Relaxed crystal structures

Cs2SnI2Cl2 (Fmm2), relaxed in r2SCAN:
{"group": "Fmm2", "cell": {"a": 19.109, "b": 8.032, "c": 7.956}, "sites": [["Cs", "8d", 0.3703, 0, 0.012], ["Sn", "4a", 0, 0, 0.0119], ["Cl", "8c", 0, 0.2315, 0.2464], ["I", "8d", 0.1664, 0, 0.0132]]}
